Relaxed structures: R32 Ni3Se2(10-11) on P42/mnm MgSb2O6(100)

5 cells of Ni3Se2(10-11) on 2 of MgSb2O6(100), with [11-2-3] along [001]; the film is strained by −0.6% and −1.4% in the plane and +1.1% along its normal. The learned potential PET-MAD placed the film on the substrate, for up to three pairs of terminations. DFT then relaxed up to 6 Å on each side of the interface, with the rest of the substrate held and the rest of the film rigid, and the same atoms of each slab alone.

The interface (16 Mg, 45 Ni, 96 O, 32 Sb and 30 Se atoms), relaxed in r2SCAN+rVV10:
219
Lattice="0 9.2538 0 -9.3006 0 0 0 0 44.8" pbc="T T F"
O -6.383 2.961 6.846
O -1.733 2.961 6.846
O -6.38 6.292 6.846
O -1.729 6.292 6.846
O -6.156 0 6.975
O -1.505 0 6.975
Mg -6.933 4.627 7.819
Mg -2.282 4.627 7.819
Sb -6.891 1.557 7.954
Sb -2.241 1.557 7.954
Sb -6.89 7.695 7.953
Sb -2.24 7.695 7.953
O -7.99 0 8.679
O -3.34 0 8.679
O -8.031 3.017 8.791
O -3.381 3.017 8.791
O -8.033 6.237 8.79
O -3.382 6.237 8.79
O -5.622 1.556 9.43
O -0.971 1.556 9.43
O -5.605 4.627 9.396
O -0.955 4.627 9.396
O -5.623 7.698 9.431
O -0.973 7.698 9.431
Mg -9.277 0 10.308
Mg -4.627 0 10.308
Sb -4.665 3.082 10.281
Sb -0.014 3.082 10.281
Sb -4.665 6.173 10.281
Sb -0.015 6.173 10.281
O -8.358 1.589 11.191
O -3.708 1.589 11.191
O -8.414 4.628 11.158
O -3.764 4.628 11.158
O -8.358 7.665 11.192
O -3.708 7.665 11.192
O -6.079 0.001 11.746
O -1.429 0.001 11.746
O -6.045 3.043 11.709
O -1.395 3.043 11.709
O -6.044 6.211 11.71
O -1.394 6.211 11.71
Sb -6.975 1.55 12.625
Sb -2.325 1.55 12.625
Mg -6.975 4.627 12.625
Mg -2.325 4.627 12.625
Sb -6.975 7.703 12.625
Sb -2.325 7.703 12.625
O -7.864 0 13.513
O -3.213 0 13.513
O -7.896 3.041 13.545
O -3.246 3.041 13.545
O -7.896 6.212 13.545
O -3.246 6.212 13.545
O -5.571 1.585 14.029
O -0.921 1.585 14.029
O -5.571 7.668 14.029
O -0.921 7.668 14.029
O -5.539 4.627 14.061
O -0.888 4.627 14.061
Mg -4.65 0 14.95
Mg 0 0 14.95
Sb -4.65 3.076 14.95
Sb 0 3.076 14.95
Sb -4.65 6.177 14.95
Sb 0 6.177 14.95
O -8.412 4.627 15.838
O -3.762 4.627 15.838
O -8.38 1.585 15.871
O -3.729 1.585 15.871
O -8.38 7.668 15.871
O -3.729 7.668 15.871
O -6.087 0 16.387
O -1.437 0 16.387
O -6.055 3.041 16.354
O -1.404 3.041 16.354
O -6.055 6.212 16.354
O -1.404 6.212 16.354
Sb -6.975 1.55 17.275
Sb -2.325 1.55 17.275
Mg -6.975 4.627 17.275
Mg -2.325 4.627 17.275
Sb -6.975 7.703 17.275
Sb -2.325 7.703 17.275
O -7.864 0 18.163
O -3.213 0 18.163
O -7.896 3.041 18.196
O -3.246 3.041 18.196
O -7.896 6.212 18.196
O -3.246 6.212 18.196
O -5.571 1.585 18.679
O -0.921 1.585 18.679
O -5.539 4.627 18.712
O -0.888 4.627 18.712
O -5.571 7.668 18.679
O -0.921 7.668 18.679
Mg -4.65 0 19.6
Mg 0 0 19.6
Sb -4.65 3.076 19.6
Sb 0 3.076 19.6
Sb -4.65 6.177 19.6
Sb 0 6.177 19.6
O -8.371 1.599 20.543
O -3.733 1.595 20.533
O -8.413 4.63 20.504
O -3.768 4.626 20.491
O -8.381 7.67 20.528
O -3.742 7.68 20.484
O -6.104 0.033 21.013
O -1.455 0.033 21.02
O -1.407 3.028 21.028
O -6.075 6.195 20.965
O -1.416 6.213 20.977
O -6.02 3.051 21.053
Mg -2.364 4.605 21.934
Sb -6.934 7.716 21.889
Sb -2.341 7.726 21.855
Sb -2.346 1.548 21.964
Sb -6.964 1.565 21.955
Mg -6.902 4.649 22.014
O -3.237 6.254 22.781
O -7.847 9.235 22.834
O -3.244 9.219 22.82
O -7.894 3.064 22.864
O -7.885 6.284 22.875
O -3.267 2.973 22.95
O -5.509 7.612 23.209
O -0.93 4.649 23.342
O -0.989 7.709 23.274
O -5.659 1.5 23.438
O -0.969 1.579 23.411
O -5.537 4.721 23.567
Sb -0.038 6.221 24.152
Mg -4.793 9.102 24.245
Mg -9.246 0.064 24.251
Sb -9.261 3.112 24.276
Sb -4.489 6.126 24.279
Sb -4.556 2.821 24.513
O -8.482 4.752 25.138
O -2.983 5.295 25.239
O -8.387 1.687 25.297
O -3.848 1.125 25.363
O -9.08 7.694 25.397
O -5.029 7.391 25.639
Se -1.173 2.827 26.932
Ni -8.135 2.273 27.13
Ni -2.495 4.729 27.088
Se -6.409 0.718 27.234
Ni -4.042 0.862 27.225
Ni -5.845 6.549 27.232
Se -2.623 8.198 27.202
Se -4.758 4.515 27.331
Ni -0.26 8.008 27.256
Se -8.071 6.235 27.502
Ni -1.725 0.869 28.146
Ni -0.045 4.447 28.185
Ni -5.634 2.622 28.287
Ni -3.655 6.423 28.363
Ni -7.331 8.22 28.388
Ni -1.869 3.137 29.254
Se -7.54 3.493 29.294
Ni -3.557 8.713 29.317
Ni -7.42 1.208 29.357
Se -3.717 1.758 29.359
Ni -5.624 4.986 29.372
Se -1.841 5.442 29.352
Ni -9.21 6.756 29.407
Se -0.012 9.123 29.352
Se -5.473 7.359 29.474
Se -6.469 0.689 31.42
Ni -4.125 0.739 31.44
Se -0.915 2.55 31.376
Se -4.627 4.387 31.407
Ni -2.29 4.438 31.441
Se -8.301 6.223 31.443
Se -2.727 8.092 31.421
Ni -7.88 2.571 31.452
Ni -5.987 6.29 31.484
Ni -0.412 8.129 31.466
Ni -1.838 0.716 32.503
Ni -5.558 2.567 32.503
Ni -9.278 4.417 32.503
Ni -3.698 6.268 32.503
Ni -7.418 8.119 32.503
Ni -7.39 1.182 33.554
Se -3.705 1.686 33.589
Ni -1.81 3.033 33.554
Se -7.426 3.537 33.589
Ni -5.53 4.883 33.554
Se -1.845 5.387 33.589
Ni -9.25 6.734 33.554
Se -5.566 7.238 33.589
Ni -3.67 8.585 33.554
Se -9.286 9.089 33.589
Se -6.456 0.592 35.618
Se -0.876 2.443 35.618
Se -4.596 4.294 35.618
Se -8.316 6.144 35.618
Se -2.736 7.995 35.618
Ni -4.113 0.721 35.653
Ni -7.834 2.572 35.653
Ni -2.253 4.423 35.653
Ni -5.973 6.274 35.653
Ni -0.393 8.124 35.653
Ni -1.841 0.604 36.754
Ni -5.561 2.454 36.754
Ni -9.282 4.305 36.754
Ni -3.701 6.156 36.754
Ni -7.421 8.007 36.754
Ni -7.549 1.072 37.596
Ni -1.969 2.923 37.596
Ni -5.689 4.774 37.596
Ni -0.108 6.625 37.596
Ni -3.829 8.475 37.596
Se -3.728 1.499 37.926
Se -7.448 3.35 37.926
Se -1.868 5.201 37.926
Se -5.588 7.051 37.926
Se -0.008 8.902 37.926

The strained slab of R32 Ni3Se2(10-11) alone (45 Ni and 30 Se atoms), relaxed in r2SCAN+rVV10:
75
Lattice="0 9.2538 0 -9.3006 0 0 0 0 24" pbc="T T F"
Se -6.595 0.836 6.599
Se -1.015 2.686 6.599
Se -4.735 4.537 6.599
Se -8.455 6.388 6.599
Se -2.875 8.239 6.599
Ni -4.314 0.764 6.887
Ni -8.034 2.615 6.887
Ni -2.454 4.465 6.887
Ni -6.174 6.316 6.887
Ni -0.594 8.167 6.887
Ni -1.904 0.824 7.748
Ni -5.624 2.675 7.748
Ni -0.044 4.526 7.748
Ni -3.764 6.377 7.748
Ni -7.484 8.227 7.748
Ni -7.403 1.24 8.837
Ni -1.823 3.091 8.837
Ni -5.543 4.942 8.837
Ni -9.263 6.793 8.837
Ni -3.683 8.643 8.837
Se -3.749 1.779 8.892
Se -7.469 3.63 8.892
Se -1.889 5.481 8.892
Se -5.609 7.331 8.892
Se -0.029 9.182 8.892
Se -6.471 0.693 10.909
Se -0.89 2.543 10.909
Se -4.61 4.394 10.909
Se -8.331 6.245 10.909
Se -2.75 8.096 10.909
Ni -4.136 0.736 10.953
Ni -7.857 2.587 10.953
Ni -2.276 4.437 10.953
Ni -5.996 6.288 10.953
Ni -0.416 8.139 10.953
Ni -1.839 0.721 12.002
Ni -5.559 2.572 12.002
Ni -9.279 4.423 12.002
Ni -3.699 6.273 12.002
Ni -7.419 8.124 12.002
Ni -7.391 1.187 13.053
Se -3.707 1.691 13.088
Ni -1.811 3.038 13.053
Se -7.427 3.542 13.088
Ni -5.531 4.889 13.053
Se -1.847 5.393 13.088
Ni -9.252 6.739 13.053
Se -5.567 7.243 13.088
Ni -3.671 8.59 13.053
Se -9.287 9.094 13.088
Se -6.457 0.597 15.117
Se -0.877 2.448 15.117
Se -4.597 4.299 15.117
Se -8.317 6.15 15.117
Se -2.737 8 15.117
Ni -4.114 0.726 15.152
Ni -7.835 2.577 15.152
Ni -2.254 4.428 15.152
Ni -5.975 6.279 15.152
Ni -0.394 8.129 15.152
Ni -1.842 0.609 16.253
Ni -5.562 2.46 16.253
Ni -9.283 4.31 16.253
Ni -3.702 6.161 16.253
Ni -7.423 8.012 16.253
Ni -7.55 1.077 17.094
Ni -1.97 2.928 17.094
Ni -5.69 4.779 17.094
Ni -0.11 6.63 17.094
Ni -3.83 8.48 17.094
Se -3.729 1.504 17.424
Se -7.449 3.355 17.424
Se -1.869 5.206 17.424
Se -5.589 7.057 17.424
Se -0.009 8.907 17.424
